Relaxed structures from a DFT study of RuH2(PF3)4 adsorbed on Al-terminated RuAl(100)

They can include metastable forms and reference structures, such as a clean host or a free molecule. Learned potentials proposed many of the starting structures, and made any amorphous part.

A slab (Al72F12H2P4Ru55), relaxed in rev-vdW-DF2 with the first 72 atoms held:
145
Lattice="12.6974 0 0 0 12.6974 0 0 0 30" pbc="T T F"
Al 0 0 6
Al 4.233 0 6
Al 8.465 0 6
Al 2.116 2.116 6
Al 6.349 2.116 6
Al 10.581 2.116 6
Al 0 4.233 6
Al 4.233 4.233 6
Al 8.465 4.233 6
Al 2.116 6.349 6
Al 6.349 6.349 6
Al 10.581 6.349 6
Al 0 8.465 6
Al 4.233 8.465 6
Al 8.465 8.465 6
Al 2.116 10.581 6
Al 6.349 10.581 6
Al 10.581 10.581 6
Ru 2.116 0 7.496
Ru 6.349 0 7.496
Ru 10.581 0 7.496
Ru 0 2.116 7.496
Ru 4.233 2.116 7.496
Ru 8.465 2.116 7.496
Ru 2.116 4.233 7.496
Ru 6.349 4.233 7.496
Ru 10.581 4.233 7.496
Ru 0 6.349 7.496
Ru 4.233 6.349 7.496
Ru 8.465 6.349 7.496
Ru 2.116 8.465 7.496
Ru 6.349 8.465 7.496
Ru 10.581 8.465 7.496
Ru 0 10.581 7.496
Ru 4.233 10.581 7.496
Ru 8.465 10.581 7.496
Al 0 0 8.993
Al 4.233 0 8.993
Al 8.465 0 8.993
Al 2.116 2.116 8.993
Al 6.349 2.116 8.993
Al 10.581 2.116 8.993
Al 0 4.233 8.993
Al 4.233 4.233 8.993
Al 8.465 4.233 8.993
Al 2.116 6.349 8.993
Al 6.349 6.349 8.993
Al 10.581 6.349 8.993
Al 0 8.465 8.993
Al 4.233 8.465 8.993
Al 8.465 8.465 8.993
Al 2.116 10.581 8.993
Al 6.349 10.581 8.993
Al 10.581 10.581 8.993
Ru 2.116 0 10.489
Ru 6.349 0 10.489
Ru 10.581 0 10.489
Ru 0 2.116 10.489
Ru 4.233 2.116 10.489
Ru 8.465 2.116 10.489
Ru 2.116 4.233 10.489
Ru 6.349 4.233 10.489
Ru 10.581 4.233 10.489
Ru 0 6.349 10.489
Ru 4.233 6.349 10.489
Ru 8.465 6.349 10.489
Ru 2.116 8.465 10.489
Ru 6.349 8.465 10.489
Ru 10.581 8.465 10.489
Ru 0 10.581 10.489
Ru 4.233 10.581 10.489
Ru 8.465 10.581 10.489
Al 8.466 0 11.957
Al 2.116 2.119 11.954
Al 6.35 2.118 11.959
Al 10.583 2.117 11.956
Al 0.005 4.242 11.966
Al 4.235 4.241 11.963
Al 8.465 4.22 11.957
Al 6.343 6.343 11.96
Al 2.113 6.355 11.977
Al 10.597 6.357 11.969
Al 0 8.46 11.997
Al 4.204 8.461 11.971
Al 8.479 8.467 11.965
Al 2.118 10.574 11.968
Al 6.347 10.597 11.961
Al 10.579 10.57 11.967
Al 0 12.689 11.959
Al 4.23 12.695 11.956
Ru 6.325 8.488 13.45
Ru 2.115 0 13.522
Ru 0.005 2.114 13.535
Ru 4.231 2.12 13.528
Ru 8.469 2.122 13.534
Ru 2.119 4.235 13.531
Ru 6.364 4.239 13.528
Ru 10.579 4.247 13.509
Ru 8.476 6.336 13.458
Ru 4.258 6.374 13.541
Ru 4.255 10.562 13.527
Ru 8.438 10.567 13.519
Ru 12.695 10.555 13.539
Ru 6.347 12.69 13.516
Ru 10.582 12.692 13.522
Ru 12.675 6.372 13.568
Ru 10.575 8.445 13.561
Ru 2.117 8.466 13.563
Al 2.121 2.118 14.78
Al 6.353 2.115 14.769
Al 10.582 2.131 14.761
Al 4.257 4.259 14.772
Al 12.681 4.253 14.777
Al 2.127 6.356 14.783
Al 6.413 6.385 14.828
Al 8.403 8.424 14.822
Al 2.139 10.576 14.779
Al 10.55 10.557 14.771
Al 4.239 12.679 14.762
Al 8.459 12.687 14.762
Al 12.695 12.672 14.772
Al 8.474 4.245 14.852
Al 10.533 6.352 14.919
Al 4.269 8.475 14.951
Al 12.686 8.463 15.024
Al 6.352 10.585 14.953
H 7.801 8.5 16.522
H 6.524 6.13 16.59
F 8.694 4.454 16.728
F 12.663 8.486 16.728
F 6.327 10.616 16.67
P 9.311 6.185 17.102
P 5.061 8.134 17.324
Ru 7.301 7.276 17.6
F 4.075 6.926 17.815
F 10.124 5.61 18.37
F 4.571 9.207 18.405
F 9.123 9.873 18.477
F 5.863 4.538 18.745
P 8.125 8.784 19.026
P 6.655 5.836 19.171
F 7.155 9.736 19.808
F 7.738 5.145 20.078
F 5.699 6.326 20.321
F 8.977 8.287 20.254

A slab (Al72F12H2P4Ru55), relaxed in rev-vdW-DF2 with the first 72 atoms held:
145
Lattice="12.6974 0 0 0 12.6974 0 0 0 30" pbc="T T F"
Al 0 0 6
Al 4.233 0 6
Al 8.465 0 6
Al 2.116 2.116 6
Al 6.349 2.116 6
Al 10.581 2.116 6
Al 0 4.233 6
Al 4.233 4.233 6
Al 8.465 4.233 6
Al 2.116 6.349 6
Al 6.349 6.349 6
Al 10.581 6.349 6
Al 0 8.465 6
Al 4.233 8.465 6
Al 8.465 8.465 6
Al 2.116 10.581 6
Al 6.349 10.581 6
Al 10.581 10.581 6
Ru 2.116 0 7.496
Ru 6.349 0 7.496
Ru 10.581 0 7.496
Ru 0 2.116 7.496
Ru 4.233 2.116 7.496
Ru 8.465 2.116 7.496
Ru 2.116 4.233 7.496
Ru 6.349 4.233 7.496
Ru 10.581 4.233 7.496
Ru 0 6.349 7.496
Ru 4.233 6.349 7.496
Ru 8.465 6.349 7.496
Ru 2.116 8.465 7.496
Ru 6.349 8.465 7.496
Ru 10.581 8.465 7.496
Ru 0 10.581 7.496
Ru 4.233 10.581 7.496
Ru 8.465 10.581 7.496
Al 0 0 8.993
Al 4.233 0 8.993
Al 8.465 0 8.993
Al 2.116 2.116 8.993
Al 6.349 2.116 8.993
Al 10.581 2.116 8.993
Al 0 4.233 8.993
Al 4.233 4.233 8.993
Al 8.465 4.233 8.993
Al 2.116 6.349 8.993
Al 6.349 6.349 8.993
Al 10.581 6.349 8.993
Al 0 8.465 8.993
Al 4.233 8.465 8.993
Al 8.465 8.465 8.993
Al 2.116 10.581 8.993
Al 6.349 10.581 8.993
Al 10.581 10.581 8.993
Ru 2.116 0 10.489
Ru 6.349 0 10.489
Ru 10.581 0 10.489
Ru 0 2.116 10.489
Ru 4.233 2.116 10.489
Ru 8.465 2.116 10.489
Ru 2.116 4.233 10.489
Ru 6.349 4.233 10.489
Ru 10.581 4.233 10.489
Ru 0 6.349 10.489
Ru 4.233 6.349 10.489
Ru 8.465 6.349 10.489
Ru 2.116 8.465 10.489
Ru 6.349 8.465 10.489
Ru 10.581 8.465 10.489
Ru 0 10.581 10.489
Ru 4.233 10.581 10.489
Ru 8.465 10.581 10.489
Al 4.233 0 11.954
Al 8.466 -0.001 11.955
Al 2.116 2.116 11.954
Al 6.349 2.117 11.955
Al 10.581 2.114 11.956
Al 0 4.233 11.954
Al 4.233 4.233 11.955
Al 8.465 4.232 11.955
Al 2.117 6.348 11.954
Al 6.348 6.347 11.954
Al 10.581 6.352 11.956
Al 4.233 8.465 11.954
Al 8.467 8.466 11.955
Al 12.696 8.466 11.955
Al 2.113 10.581 11.955
Al 6.352 10.581 11.955
Al 10.582 10.581 11.963
Al -0.001 12.696 11.953
Ru 2.118 0.001 13.53
Ru 6.349 0.001 13.531
Ru 0 2.118 13.531
Ru 4.233 2.116 13.531
Ru 8.464 2.116 13.532
Ru 2.116 4.232 13.532
Ru 6.349 4.232 13.535
Ru 10.581 4.231 13.531
Ru 0.001 6.348 13.531
Ru 4.233 6.348 13.533
Ru 8.464 6.348 13.53
Ru 2.118 8.463 13.528
Ru 6.348 8.463 13.528
Ru 10.582 8.473 13.537
Ru 4.232 10.581 13.528
Ru 8.474 10.581 13.534
Ru 12.69 10.582 13.537
Ru 10.58 12.689 13.532
Al 0 0.003 14.762
Al 8.468 -0.001 14.775
Al 2.116 2.115 14.777
Al 6.348 2.115 14.78
Al 10.581 2.109 14.776
Al -0.001 4.233 14.78
Al 4.232 4.232 14.779
Al 8.467 4.233 14.78
Al 2.116 6.349 14.778
Al 6.35 6.35 14.779
Al 10.58 6.351 14.77
Al 0.003 8.467 14.768
Al 4.233 8.467 14.779
Al 8.465 8.465 14.772
Al 2.113 10.58 14.771
Al 6.352 10.58 14.766
Al 4.233 12.695 14.779
Al 10.582 10.582 14.856
H 10.632 10.64 17.161
F 0.095 0.051 17.611
F 12.564 7.991 17.828
F 7.744 11.539 17.851
F 10.277 7.334 18.032
F 7.795 9.158 17.976
F 1.267 10.731 18.104
P -0.001 11.524 18.607
P 11.281 8.37 18.675
P 8.476 10.407 18.66
H 10.303 12.147 18.837
Ru 10.703 10.548 18.876
F 0.66 12.231 19.851
F 11.641 7.532 19.966
F 7.579 10.465 19.956
P 10.73 10.583 21.135
F 9.798 9.59 21.932
F 12.078 10.276 21.896
F 10.344 11.908 21.894

A slab (Al72F12H2P4Ru55), relaxed in rev-vdW-DF2 with the first 72 atoms held:
145
Lattice="12.6974 0 0 0 12.6974 0 0 0 30" pbc="T T F"
Al 0 0 6
Al 4.233 0 6
Al 8.465 0 6
Al 2.116 2.116 6
Al 6.349 2.116 6
Al 10.581 2.116 6
Al 0 4.233 6
Al 4.233 4.233 6
Al 8.465 4.233 6
Al 2.116 6.349 6
Al 6.349 6.349 6
Al 10.581 6.349 6
Al 0 8.465 6
Al 4.233 8.465 6
Al 8.465 8.465 6
Al 2.116 10.581 6
Al 6.349 10.581 6
Al 10.581 10.581 6
Ru 2.116 0 7.496
Ru 6.349 0 7.496
Ru 10.581 0 7.496
Ru 0 2.116 7.496
Ru 4.233 2.116 7.496
Ru 8.465 2.116 7.496
Ru 2.116 4.233 7.496
Ru 6.349 4.233 7.496
Ru 10.581 4.233 7.496
Ru 0 6.349 7.496
Ru 4.233 6.349 7.496
Ru 8.465 6.349 7.496
Ru 2.116 8.465 7.496
Ru 6.349 8.465 7.496
Ru 10.581 8.465 7.496
Ru 0 10.581 7.496
Ru 4.233 10.581 7.496
Ru 8.465 10.581 7.496
Al 0 0 8.993
Al 4.233 0 8.993
Al 8.465 0 8.993
Al 2.116 2.116 8.993
Al 6.349 2.116 8.993
Al 10.581 2.116 8.993
Al 0 4.233 8.993
Al 4.233 4.233 8.993
Al 8.465 4.233 8.993
Al 2.116 6.349 8.993
Al 6.349 6.349 8.993
Al 10.581 6.349 8.993
Al 0 8.465 8.993
Al 4.233 8.465 8.993
Al 8.465 8.465 8.993
Al 2.116 10.581 8.993
Al 6.349 10.581 8.993
Al 10.581 10.581 8.993
Ru 2.116 0 10.489
Ru 6.349 0 10.489
Ru 10.581 0 10.489
Ru 0 2.116 10.489
Ru 4.233 2.116 10.489
Ru 8.465 2.116 10.489
Ru 2.116 4.233 10.489
Ru 6.349 4.233 10.489
Ru 10.581 4.233 10.489
Ru 0 6.349 10.489
Ru 4.233 6.349 10.489
Ru 8.465 6.349 10.489
Ru 2.116 8.465 10.489
Ru 6.349 8.465 10.489
Ru 10.581 8.465 10.489
Ru 0 10.581 10.489
Ru 4.233 10.581 10.489
Ru 8.465 10.581 10.489
Al 4.238 0.022 11.967
Al 2.119 2.119 11.959
Al 6.346 2.113 11.973
Al 10.58 2.115 11.954
Al 0.006 4.239 11.962
Al 4.238 4.226 11.979
Al 8.457 4.227 11.962
Al 6.35 6.336 11.961
Al 2.122 6.354 11.961
Al 10.584 6.351 11.959
Al 4.222 8.455 11.964
Al 8.486 8.47 11.966
Al 12.692 8.471 11.979
Al 2.104 10.583 11.961
Al 6.354 10.587 11.96
Al 10.578 10.578 11.972
Al 8.459 12.691 11.965
Al 12.692 12.689 11.962
Ru 10.577 0 13.53
Ru 8.465 2.112 13.53
Ru 12.694 2.118 13.529
Ru 2.143 4.236 13.526
Ru 10.583 4.229 13.529
Ru 4.257 6.331 13.521
Ru 0.004 6.375 13.526
Ru 8.459 6.352 13.503
Ru 2.099 8.489 13.521
Ru 6.363 8.452 13.461
Ru 4.22 10.596 13.461
Ru 2.12 12.691 13.504
Ru 4.232 2.132 13.553
Ru 6.327 4.248 13.553
Ru 10.597 8.464 13.553
Ru 0.016 10.559 13.553
Ru 8.439 10.566 13.553
Ru 6.334 12.671 13.553
Al 2.118 2.107 14.767
Al 6.343 2.112 14.774
Al 10.579 2.114 14.781
Al 0.027 4.259 14.761
Al 8.446 4.251 14.769
Al 2.144 6.376 14.752
Al 10.572 6.351 14.767
Al 4.248 8.481 14.777
Al 10.577 10.575 14.774
Al 0.019 12.678 14.77
Al 8.447 12.68 14.785
Al 6.354 6.379 14.888
Al 8.462 8.451 14.853
Al 6.278 10.51 14.853
Al 2.147 10.586 14.889
Al 4.219 12.694 14.853
Al 4.234 4.251 15.018
Al 0.018 8.466 15.018
H 4.085 8.316 16.532
F 4.221 4.302 16.724
F 0.068 8.454 16.724
H 6.047 10.283 16.659
F 8.135 8.288 16.763
F 4.057 12.364 16.764
P 6.525 7.52 17.106
P 3.288 10.754 17.106
Ru 5.021 9.251 17.608
F 7.16 6.737 18.364
F 2.505 11.387 18.365
F 2.758 7.024 18.513
P 3.817 8.047 19.059
P 6.168 10.389 19.143
F 7.743 10.362 19.088
F 5.993 11.953 19.226
F 4.567 7.106 20.069
F 2.911 8.804 20.098
F 5.982 10.054 20.67

A slab (Al72F12H2P4Ru55), relaxed in rev-vdW-DF2 with the first 72 atoms held:
145
Lattice="12.6974 0 0 0 12.6974 0 0 0 30" pbc="T T F"
Al 0 0 6
Al 4.233 0 6
Al 8.465 0 6
Al 2.116 2.116 6
Al 6.349 2.116 6
Al 10.581 2.116 6
Al 0 4.233 6
Al 4.233 4.233 6
Al 8.465 4.233 6
Al 2.116 6.349 6
Al 6.349 6.349 6
Al 10.581 6.349 6
Al 0 8.465 6
Al 4.233 8.465 6
Al 8.465 8.465 6
Al 2.116 10.581 6
Al 6.349 10.581 6
Al 10.581 10.581 6
Ru 2.116 0 7.496
Ru 6.349 0 7.496
Ru 10.581 0 7.496
Ru 0 2.116 7.496
Ru 4.233 2.116 7.496
Ru 8.465 2.116 7.496
Ru 2.116 4.233 7.496
Ru 6.349 4.233 7.496
Ru 10.581 4.233 7.496
Ru 0 6.349 7.496
Ru 4.233 6.349 7.496
Ru 8.465 6.349 7.496
Ru 2.116 8.465 7.496
Ru 6.349 8.465 7.496
Ru 10.581 8.465 7.496
Ru 0 10.581 7.496
Ru 4.233 10.581 7.496
Ru 8.465 10.581 7.496
Al 0 0 8.993
Al 4.233 0 8.993
Al 8.465 0 8.993
Al 2.116 2.116 8.993
Al 6.349 2.116 8.993
Al 10.581 2.116 8.993
Al 0 4.233 8.993
Al 4.233 4.233 8.993
Al 8.465 4.233 8.993
Al 2.116 6.349 8.993
Al 6.349 6.349 8.993
Al 10.581 6.349 8.993
Al 0 8.465 8.993
Al 4.233 8.465 8.993
Al 8.465 8.465 8.993
Al 2.116 10.581 8.993
Al 6.349 10.581 8.993
Al 10.581 10.581 8.993
Ru 2.116 0 10.489
Ru 6.349 0 10.489
Ru 10.581 0 10.489
Ru 0 2.116 10.489
Ru 4.233 2.116 10.489
Ru 8.465 2.116 10.489
Ru 2.116 4.233 10.489
Ru 6.349 4.233 10.489
Ru 10.581 4.233 10.489
Ru 0 6.349 10.489
Ru 4.233 6.349 10.489
Ru 8.465 6.349 10.489
Ru 2.116 8.465 10.489
Ru 6.349 8.465 10.489
Ru 10.581 8.465 10.489
Ru 0 10.581 10.489
Ru 4.233 10.581 10.489
Ru 8.465 10.581 10.489
Al 0.003 0.002 11.957
Al 4.236 0.029 11.971
Al 2.123 2.114 11.967
Al 6.342 2.12 11.977
Al 10.579 2.116 11.954
Al 0.008 4.233 11.959
Al 4.238 4.233 11.997
Al 8.455 4.228 11.966
Al 6.34 6.333 11.969
Al 10.581 6.347 11.956
Al 2.127 6.351 11.967
Al 0 8.464 11.957
Al 4.231 8.451 11.964
Al 8.478 8.465 11.957
Al 2.1 10.583 11.961
Al 6.354 10.587 11.96
Al 10.579 10.58 11.959
Al 8.456 12.695 11.963
Ru 4.209 10.606 13.449
Ru 10.578 0.001 13.528
Ru 0 2.117 13.522
Ru 8.462 2.114 13.531
Ru 2.142 4.235 13.539
Ru 10.584 4.227 13.535
Ru 0.005 6.348 13.521
Ru 8.451 6.351 13.508
Ru 2.13 8.492 13.519
Ru 6.362 8.454 13.458
Ru 10.575 8.461 13.534
Ru 0.007 10.583 13.516
Ru 8.459 10.566 13.528
Ru 2.135 12.674 13.528
Ru 6.324 12.672 13.541
Ru 4.231 2.115 13.562
Ru 6.325 4.255 13.568
Ru 4.253 6.355 13.562
Al 2.122 2.094 14.779
Al 6.341 2.105 14.783
Al 10.579 2.112 14.78
Al 0.026 4.235 14.772
Al 8.445 4.249 14.777
Al 10.566 6.348 14.761
Al 2.139 6.379 14.771
Al 0.011 8.471 14.762
Al 4.275 8.527 14.821
Al 6.312 10.516 14.828
Al 10.582 10.577 14.769
Al 0.018 12.691 14.762
Al 8.438 12.673 14.772
Al 6.345 6.397 14.918
Al 8.452 8.455 14.853
Al 4.232 4.242 15.025
Al 2.112 10.577 14.953
Al 4.223 12.662 14.951
H 4.192 9.148 16.516
H 6.566 10.414 16.59
F 4.203 4.261 16.728
F 8.24 8.23 16.728
F 2.077 10.599 16.669
P 6.503 7.618 17.098
P 4.564 11.871 17.326
Ru 5.419 9.631 17.596
F 5.77 0.16 17.818
F 7.072 6.803 18.366
F 3.489 12.359 18.406
F 2.83 7.792 18.456
F 8.158 11.061 18.751
P 3.904 8.804 19.013
P 6.859 10.266 19.172
F 2.933 9.768 19.78
F 7.55 9.178 20.075
F 4.396 7.962 20.251
F 6.368 11.215 20.328
